Relaxed structures from a DFT study of these cases:
- an inhibitor layer of (dimethylamino)trimethylsilane (bound by SiMe3(NMe2) + H* → SiC3H9* + C2H7N) on hydroxylated wurtzite ZnO(0001), with 5.6 bridging OH per nm²
- a full inhibitor layer of (dimethylamino)trimethylsilane (bound by SiMe3(NMe2) + H* → SiC3H9* + C2H7N) on hydroxylated wurtzite ZnO(0001), with 5.6 bridging OH per nm²

They can include metastable forms and reference structures, such as a clean host or a free molecule. Learned potentials proposed many of the starting structures, and made any amorphous part.

A slab (H16O72Zn64), relaxed in r2SCAN+rVV10 with the first 72 atoms held:
152
Lattice="12.9027 0 0 -6.4513 11.174 0 0 0 27.5" pbc="T T F"
H -0.041 1.796 6
H 6.411 1.796 6
H -1.653 4.59 6
H 4.798 4.59 6
H -3.266 7.383 6
H 3.185 7.383 6
H -4.879 10.177 6
H 1.572 10.177 6
O -0.044 1.796 6.964
O 3.194 1.811 6.997
O 6.407 1.796 6.964
O 9.645 1.811 6.997
O -1.657 4.589 6.964
O 1.581 4.605 6.997
O 4.794 4.589 6.964
O 8.033 4.605 6.997
O -3.27 7.383 6.964
O -0.032 7.398 6.997
O 3.182 7.383 6.964
O 6.42 7.398 6.997
O -4.883 10.176 6.964
O -1.644 10.192 6.997
O 1.569 10.176 6.964
O 4.807 10.192 6.997
Zn 4.696 0.817 7.592
Zn 11.148 0.817 7.592
Zn 1.662 0.919 7.625
Zn 8.113 0.919 7.625
Zn 3.084 3.61 7.592
Zn 9.535 3.61 7.592
Zn 0.049 3.712 7.625
Zn 6.5 3.712 7.625
Zn 1.471 6.404 7.592
Zn 7.922 6.404 7.592
Zn -1.564 6.506 7.625
Zn 4.887 6.506 7.625
Zn -0.142 9.197 7.592
Zn 6.309 9.197 7.592
Zn -3.177 9.299 7.625
Zn 3.275 9.299 7.625
O 1.54 0.836 9.559
O 7.991 0.836 9.559
O 4.808 0.884 9.586
O 11.26 0.884 9.586
O -0.073 3.629 9.559
O 6.379 3.629 9.559
O 3.196 3.677 9.586
O 9.647 3.677 9.586
O -1.686 6.423 9.559
O 4.766 6.423 9.559
O 1.583 6.471 9.586
O 8.034 6.471 9.586
O -3.298 9.216 9.559
O 3.153 9.216 9.559
O -0.03 9.264 9.586
O 6.421 9.264 9.586
Zn 3.163 1.796 10.166
Zn 9.615 1.796 10.166
Zn 1.551 4.59 10.166
Zn 8.002 4.59 10.166
Zn -0.062 7.383 10.166
Zn 6.389 7.383 10.166
Zn -1.675 10.177 10.166
Zn 4.776 10.177 10.166
Zn -0.034 1.787 10.272
Zn 6.417 1.787 10.272
Zn -1.647 4.58 10.272
Zn 4.804 4.58 10.272
Zn -3.26 7.374 10.272
Zn 3.191 7.374 10.272
Zn -4.873 10.168 10.272
Zn 1.578 10.168 10.272
O 3.119 1.76 12.127
O 9.569 1.763 12.127
O 1.506 4.554 12.127
O 7.955 4.556 12.127
O -0.107 7.347 12.127
O 6.343 7.35 12.127
O -1.72 10.141 12.127
O 4.73 10.143 12.127
O -0.018 1.806 12.231
O 6.431 1.809 12.23
O -1.631 4.6 12.231
O 4.818 4.603 12.231
O -3.244 7.393 12.231
O 3.205 7.396 12.231
O -4.857 10.187 12.231
O 1.592 10.19 12.231
Zn 4.77 0.851 12.676
Zn 11.22 0.854 12.676
Zn 3.157 3.645 12.676
Zn 9.607 3.648 12.676
Zn 1.544 6.439 12.676
Zn 7.994 6.441 12.676
Zn -0.069 9.231 12.676
Zn 6.381 9.235 12.676
Zn 1.561 0.856 12.96
Zn 8.011 0.859 12.959
Zn -0.052 3.65 12.96
Zn 6.397 3.652 12.959
Zn -1.665 6.443 12.96
Zn 4.785 6.446 12.959
Zn -3.278 9.236 12.96
Zn 3.172 9.24 12.959
O 4.753 0.833 14.603
O 11.199 0.843 14.602
O 3.139 3.627 14.602
O 9.586 3.636 14.602
O 1.525 6.421 14.602
O 7.972 6.431 14.602
O -0.086 9.212 14.603
O 6.36 9.224 14.602
O 1.575 0.864 14.969
O 8.023 0.872 14.967
O -0.038 3.658 14.969
O 6.409 3.665 14.968
O -1.651 6.451 14.969
O 4.796 6.459 14.968
O -3.263 9.244 14.969
O 3.184 9.252 14.968
Zn 3.237 1.821 15.307
Zn 9.683 1.83 15.307
Zn 1.623 4.615 15.307
Zn 8.07 4.624 15.306
Zn 0.01 7.408 15.31
Zn 6.457 7.418 15.307
Zn -1.601 10.201 15.307
Zn 4.844 10.21 15.307
Zn -0.205 1.701 15.568
Zn 6.246 1.704 15.568
Zn -1.818 4.495 15.568
Zn 4.632 4.498 15.568
Zn -3.43 7.288 15.568
Zn 3.019 7.291 15.566
Zn -5.043 10.082 15.568
Zn 1.407 10.085 15.567
O 4.591 2.598 16.699
O 11.033 2.611 16.699
O 2.977 5.392 16.698
O 9.42 5.405 16.698
O 1.366 8.184 16.699
O 7.807 8.2 16.699
O -0.245 10.977 16.698
O 6.194 10.992 16.699
H 2.869 5.315 17.649
H 9.298 5.345 17.649
H -0.349 10.894 17.649
H 4.483 2.521 17.65
H 10.915 2.549 17.65
H 1.27 8.104 17.652
H 7.687 8.142 17.65
H 6.076 10.933 17.651

A slab (C9H40O72Si3Zn64), relaxed in r2SCAN+rVV10 with the first 72 atoms held:
188
Lattice="12.9027 0 0 -6.4513 11.174 0 0 0 27.5" pbc="T T F"
H -0.041 1.796 6
H 6.411 1.796 6
H -1.653 4.59 6
H 4.798 4.59 6
H -3.266 7.383 6
H 3.185 7.383 6
H -4.879 10.177 6
H 1.572 10.177 6
O -0.044 1.796 6.964
O 3.194 1.811 6.997
O 6.407 1.796 6.964
O 9.645 1.811 6.997
O -1.657 4.589 6.964
O 1.581 4.605 6.997
O 4.794 4.589 6.964
O 8.033 4.605 6.997
O -3.27 7.383 6.964
O -0.032 7.398 6.997
O 3.182 7.383 6.964
O 6.42 7.398 6.997
O -4.883 10.176 6.964
O -1.644 10.192 6.997
O 1.569 10.176 6.964
O 4.807 10.192 6.997
Zn 4.696 0.817 7.592
Zn 11.148 0.817 7.592
Zn 1.662 0.919 7.625
Zn 8.113 0.919 7.625
Zn 3.084 3.61 7.592
Zn 9.535 3.61 7.592
Zn 0.049 3.712 7.625
Zn 6.5 3.712 7.625
Zn 1.471 6.404 7.592
Zn 7.922 6.404 7.592
Zn -1.564 6.506 7.625
Zn 4.887 6.506 7.625
Zn -0.142 9.197 7.592
Zn 6.309 9.197 7.592
Zn -3.177 9.299 7.625
Zn 3.275 9.299 7.625
O 1.54 0.836 9.559
O 7.991 0.836 9.559
O 4.808 0.884 9.586
O 11.26 0.884 9.586
O -0.073 3.629 9.559
O 6.379 3.629 9.559
O 3.196 3.677 9.586
O 9.647 3.677 9.586
O -1.686 6.423 9.559
O 4.766 6.423 9.559
O 1.583 6.471 9.586
O 8.034 6.471 9.586
O -3.298 9.216 9.559
O 3.153 9.216 9.559
O -0.03 9.264 9.586
O 6.421 9.264 9.586
Zn 3.163 1.796 10.166
Zn 9.615 1.796 10.166
Zn 1.551 4.59 10.166
Zn 8.002 4.59 10.166
Zn -0.062 7.383 10.166
Zn 6.389 7.383 10.166
Zn -1.675 10.177 10.166
Zn 4.776 10.177 10.166
Zn -0.034 1.787 10.272
Zn 6.417 1.787 10.272
Zn -1.647 4.58 10.272
Zn 4.804 4.58 10.272
Zn -3.26 7.374 10.272
Zn 3.191 7.374 10.272
Zn -4.873 10.168 10.272
Zn 1.578 10.168 10.272
O 3.12 1.759 12.125
O 9.578 1.767 12.126
O 1.496 4.549 12.131
O 7.95 4.553 12.132
O -0.105 7.347 12.124
O 6.347 7.35 12.123
O -1.718 10.142 12.126
O 4.726 10.138 12.131
O -0.022 1.81 12.234
O 6.43 1.815 12.231
O -1.631 4.6 12.232
O 4.82 4.6 12.232
O -3.247 7.395 12.228
O 3.203 7.397 12.233
O -4.857 10.186 12.228
O 1.6 10.188 12.229
Zn 11.222 0.849 12.679
Zn 4.771 0.852 12.673
Zn 3.154 3.645 12.667
Zn 9.607 3.651 12.678
Zn 1.542 6.436 12.676
Zn 7.995 6.44 12.679
Zn -0.065 9.233 12.667
Zn 6.383 9.233 12.677
Zn 8.015 0.862 12.944
Zn 4.79 6.448 12.95
Zn 1.56 0.855 12.954
Zn -0.061 3.648 12.973
Zn 6.395 3.653 12.973
Zn -1.666 6.447 12.955
Zn -3.278 9.237 12.958
Zn 3.17 9.237 12.971
O 4.76 0.838 14.6
O 11.205 0.828 14.609
O 3.134 3.625 14.592
O 9.589 3.643 14.605
O 1.525 6.413 14.604
O 7.974 6.424 14.604
O -0.07 9.218 14.591
O 6.365 9.219 14.601
O 8.035 0.883 14.938
O 4.807 6.465 14.948
O 1.575 0.867 14.954
O -0.06 3.651 15.006
O 6.395 3.66 15.006
O -1.647 6.464 14.951
O 3.173 9.241 15
O -3.254 9.251 14.964
Zn 3.238 1.821 15.292
Zn 9.693 1.834 15.291
Zn 1.619 4.605 15.305
Zn 8.072 4.624 15.318
Zn 0.012 7.415 15.297
Zn 6.463 7.416 15.314
Zn -1.589 10.201 15.292
Zn 4.851 10.196 15.316
Zn 6.258 1.7 15.55
Zn 3.025 7.282 15.548
Zn -0.2 1.692 15.559
Zn -1.826 4.513 15.581
Zn 4.621 4.503 15.559
Zn -3.427 7.296 15.569
Zn -5.034 10.081 15.578
Zn 1.412 10.097 15.565
O 3.011 5.394 16.658
O 9.452 5.42 16.678
O 7.817 8.199 16.693
O -0.199 10.995 16.657
O 6.222 10.983 16.688
O 4.497 2.553 16.784
O 10.954 2.559 16.787
O 1.281 8.145 16.779
H 2.929 5.25 17.604
H 9.359 5.316 17.628
H 7.725 8.144 17.648
H -0.282 10.854 17.604
H 6.135 10.882 17.639
H 2.3 0.574 17.822
H 8.755 0.598 17.819
H -2.629 10.853 17.804
H 0.582 5.304 17.852
H -0.919 6.228 17.949
H 3.812 10.858 17.892
C 3.269 0.465 18.327
Si 4.185 2.111 18.324
Si 10.638 2.136 18.332
Si 1.022 7.73 18.336
C 9.705 0.5 18.361
C 0.074 6.104 18.4
H 2.127 3.486 18.639
H 8.603 3.546 18.641
H 6.545 1.429 18.835
H 3.386 7.006 18.753
H -1.006 9.131 18.754
H 0.084 1.415 18.873
C 3.055 3.33 19.198
C 9.528 3.378 19.199
C -0.039 8.986 19.246
H 3.066 0.11 19.342
C -0.684 2.04 19.336
C 5.767 2.019 19.326
H 10.039 4.336 19.337
C 2.646 7.624 19.268
H 0.463 9.955 19.326
H 9.459 0.193 19.382
H -0.258 3.042 19.439
H 3.539 4.3 19.351
H -0.078 5.757 19.427
H 3.074 8.627 19.364
H 6.172 3.025 19.471
H 2.772 2.956 20.186
H 9.245 3.017 20.192
H 5.596 1.591 20.318
H -0.867 1.658 20.344
H 2.515 7.224 20.277
H -0.244 8.648 20.266
